Relaxed structures from a DFT study of these cases:
- (2,4-dimethylpentadienyl)(ethylcyclopentadienyl)ruthenium adsorbed on a full inhibitor layer of acetic acid (bound by AcOH + OH* → C2H3O2* + H2O; 0.7 per nm²) on methylated amorphous SiO2 (a model of SiOCH), with 2.8 Si-CH3 and 1.4 OH per nm²
- the reaction O-H* + Ru(EtCp)(dmpd) → O-Ru(EtCp)* + Hdmpd (Ru(EtCp)(dmpd) = (2,4-dimethylpentadienyl)(ethylcyclopentadienyl)ruthenium) at a full inhibitor layer of acetic acid (bound by AcOH + OH* → C2H3O2* + H2O; 0.7 per nm²) on methylated amorphous SiO2 (a model of SiOCH), with 2.8 Si-CH3 and 1.4 OH per nm²
- the reaction [C2H3O2]* + Ru(EtCp)(dmpd) → dmpd* + [C2H3O2]Ru(EtCp) (Ru(EtCp)(dmpd) = (2,4-dimethylpentadienyl)(ethylcyclopentadienyl)ruthenium) at a full inhibitor layer of acetic acid (bound by AcOH + OH* → C2H3O2* + H2O; 0.7 per nm²) on methylated amorphous SiO2 (a model of SiOCH), with 2.8 Si-CH3 and 1.4 OH per nm²

They can include metastable forms and reference structures, such as a clean host or a free molecule. Learned potentials proposed many of the starting structures, and made any amorphous part.

A slab (C11H30O55Si29), relaxed in r2SCAN+rVV10 with the first 34 atoms held:
125
Lattice="12.0481 0 0 -0.1842 12.0409 0 0 0 30" pbc="T T F"
H 6.495 8.504 6
H 1.397 2.37 6.221
H 5.891 4.253 6.189
H 11.44 11.547 6.235
O 0.269 11.591 6.618
O 0.771 2.226 6.933
O 8.161 3.645 7.092
H 10.633 4.226 7.212
Si 6.606 3.958 7.436
Si 6.571 8.685 7.449
Si 0.771 0.764 7.654
O 7.192 10.182 7.744
H 2.94 4.14 7.884
Si 9.444 3.98 8.027
O 5.941 2.668 8.148
O 7.549 7.546 8.092
O 5.076 8.57 8.086
O 2.237 0.405 8.21
O 6.488 5.182 8.481
O 9.145 0.083 8.704
O 11.695 0.874 8.784
O 9.067 5.368 8.81
O 3.884 10.753 8.875
O 9.703 2.679 8.951
Si 7.654 6.183 8.968
Si 7.948 10.878 9.001
Si 3.326 0.06 9.346
Si 10.2 1.178 9.301
Si 4.285 9.267 9.312
O 8.806 9.659 9.647
O 2.968 8.441 9.835
O 6.863 11.426 10.101
O 5.329 9.28 10.562
O 2.308 11.819 10.685
Si 3.017 4.297 9.33
O 3.016 5.892 9.465
O 4.472 1.163 9.662
Si 5.367 2.513 9.668
O 4.384 3.744 9.99
O 1.803 3.596 10.15
O 7.308 6.462 10.518
Si 2.85 7.022 10.577
O 6.54 2.624 10.802
O 10.327 1.09 10.905
Si 9.203 9.482 11.212
O 1.405 6.788 11.28
O 11.729 3.261 11.545
O 10.682 10.03 11.478
O 4.135 7.031 11.581
Si 1.3 3.315 11.666
O 9.021 7.968 11.719
Si 7.093 11.467 11.715
Si 10.466 2.336 11.931
O 9.04 3.158 11.866
Si 4.969 8.4 11.917
Si 7.579 2.413 12.031
Si 7.676 7.092 11.953
Si 2.007 0.293 12.133
O 7.935 0.847 12.063
O 8.176 10.35 12.096
O 1.966 1.928 12.217
O 0.317 11.831 12.345
O 6.409 7.964 12.517
O 1.692 4.575 12.641
Si 1.16 6.122 12.745
O 5.863 11.265 12.741
Si 11.421 10.613 12.789
O 3.975 9.248 12.864
O 8.007 5.969 13.041
O 0.246 9.36 13.317
O 2.739 11.618 13.263
O 10.754 1.83 13.426
O 11.702 6.12 13.354
O 7.063 2.766 13.525
O 1.931 7.179 13.726
H 9.194 3.887 13.765
O 10.377 11.255 13.87
Si 3.357 10.279 13.955
Si 1.134 8.477 14.349
Si 5.963 11.254 14.408
Si 10.309 0.712 14.522
O 9.146 4.281 14.647
Si 8.5 5.783 14.584
H 7.077 9.133 14.71
H 8.281 10.412 14.721
O 8.756 1.034 14.85
O 6.206 0.738 14.918
Si 7.354 1.882 14.905
Si 11.31 6.468 14.935
O 2.264 9.5 14.878
O 4.534 10.708 14.948
O 9.723 6.806 14.96
C 7.28 10.149 15.051
H 6.208 5.575 15.426
O 0.082 7.828 15.393
H 0.343 0.915 15.728
H 11.41 4.154 15.73
C 7.108 6.106 15.737
H 6.885 7.175 15.736
C 11.34 0.947 16.044
H 10.972 10.155 16.044
H 0.876 5.024 16.057
C 11.834 5.103 16.051
H 7.252 10.159 16.144
H 11.132 1.968 16.364
H 6.301 3.496 16.405
C 7.156 2.823 16.464
H 8.043 3.386 16.739
H 0.478 10.661 16.68
H 7.347 5.82 16.762
C 11.455 10.625 16.904
H 11.51 5.298 17.075
C 10.919 12.002 17.151
H 6.946 2.097 17.251
H 11.309 9.974 17.765
C 10.437 0.227 18.288
H 11.362 2.832 18.251
C 10.377 2.682 18.671
H 7.808 0.7 18.85
C 9.82 1.469 18.76
H 10.094 11.42 18.953
H 9.868 3.557 19.061
C 8.508 1.269 19.467
H 8.048 2.217 19.743
H 8.66 0.683 20.379

A molecule (C9H12O2Ru), relaxed in r2SCAN+rVV10:
24
C9H12O2Ru
C 0.593 2.757 -3.46
C 0.617 1.939 -2.212
O 1.284 0.857 -2.151
O -0.025 2.324 -1.181
H -0.435 3.021 -3.704
H 1.061 2.223 -4.282
H 1.129 3.689 -3.275
Ru 0.677 0.613 -0.114
C 1.065 -1.296 0.714
C -0.289 -0.877 0.979
C -1.526 -1.597 0.564
C -1.95 -2.634 1.609
C -0.232 0.32 1.777
C 1.136 0.678 1.93
C 1.942 -0.327 1.274
H 1.352 -2.158 0.131
H -2.33 -0.872 0.411
H -1.351 -2.088 -0.397
H -1.164 -3.376 1.761
H -2.854 -3.155 1.293
H -2.149 -2.158 2.57
H -1.085 0.881 2.129
H 1.512 1.558 2.431
H 3.019 -0.324 1.202

A molecule (C9H12O2Ru), relaxed in r2SCAN+rVV10:
24
C9H12O2Ru
C 0.964 3.275 -2.844
C 0.879 2.286 -1.73
O 0.187 2.53 -0.69
O 1.491 1.172 -1.814
H 0.558 4.236 -2.541
H 0.395 2.891 -3.692
H 1.999 3.374 -3.169
Ru 0.719 0.614 0.098
C 0.975 -1.429 0.59
C -0.392 -1.013 0.776
C -1.586 -1.593 0.099
C -2.152 -2.784 0.88
C -0.406 0.013 1.788
C 0.94 0.28 2.159
C 1.797 -0.615 1.416
H 1.312 -2.179 -0.11
H -2.352 -0.82 -0.005
H -1.31 -1.907 -0.911
H -1.406 -3.575 0.975
H -3.025 -3.199 0.375
H -2.449 -2.484 1.885
H -1.283 0.534 2.141
H 1.271 1.035 2.857
H 2.875 -0.641 1.465
